Relaxed crystal structures

FeTa4S8 (P63/mmc), relaxed in r2SCAN:
{"group": "P6_3/mmc", "cell": {"a": 6.671, "c": 12.182}, "sites": [["Fe", "2a", 0, 0, 0], ["Ta", "2b", 0, 0, 0.25], ["Ta", "6h", 0.4931, 0.9862, 0.25], ["S", "4f", "1/3", "2/3", 0.1188], ["S", "12k", 0.1684, 0.3368, 0.6231]]}

AuTaS3 (Cmcm), relaxed in r2SCAN:
{"group": "Cmcm", "cell": {"a": 3.392, "b": 14.362, "c": 7.635}, "sites": [["Au", "4a", 0, 0, 0], ["Ta", "4c", 0, 0.2652, 0.25], ["S", "4c", 0, 0.9025, 0.25], ["S", "8f", 0, 0.6766, 0.0728]]}

HgTa2S6 (C2/m), relaxed in r2SCAN:
{"group": "C2/m", "cell": {"a": 14.002, "b": 3.408, "c": 7.72, "beta": 88.22}, "sites": [["Hg", "2a", 0, 0, 0], ["Ta", "4i", 0.2633, 0, 0.2519], ["S", "4i", 0.8989, 0, 0.2606], ["S", "4i", 0.6745, 0, 0.0734], ["S", "4i", 0.6726, 0, 0.4297]]}

FeTa2S6 (P-3), relaxed in r2SCAN:
{"group": "P-3", "cell": {"a": 6.632, "c": 3.874}, "sites": [["Fe", "1a", 0, 0, 0], ["Ta", "2d", "1/3", "2/3", 0.248], ["S", "6g", 0.385, 0.304, 0.2476]]}

TaBS4 (I41/amd), relaxed in r2SCAN:
{"group": "I4_1/amd", "origin": 2, "cell": {"a": 7.762, "c": 6.921}, "sites": [["Ta", "4a", 0, 0.75, 0.125], ["B", "4b", 0, 0.25, 0.375], ["S", "16h", 0, 0.0738, 0.1802]]}

TaBS4 (I41/a), relaxed in r2SCAN:
{"group": "I4_1/a", "origin": 2, "cell": {"a": 5.476, "c": 12.537}, "sites": [["B", "4a", 0, 0.25, 0.125], ["Ta", "4b", 0, 0.25, 0.625], ["S", "16f", 0.1637, 0.9898, 0.204]]}

CuTaS3 (Cmcm), relaxed in r2SCAN:
{"group": "Cmcm", "cell": {"a": 3.378, "b": 12.68, "c": 7.733}, "sites": [["Cu", "4a", 0, 0, 0], ["Ta", "4c", 0, 0.2633, 0.25], ["S", "4c", 0, 0.9129, 0.25], ["S", "8f", 0, 0.6624, 0.0683]]}
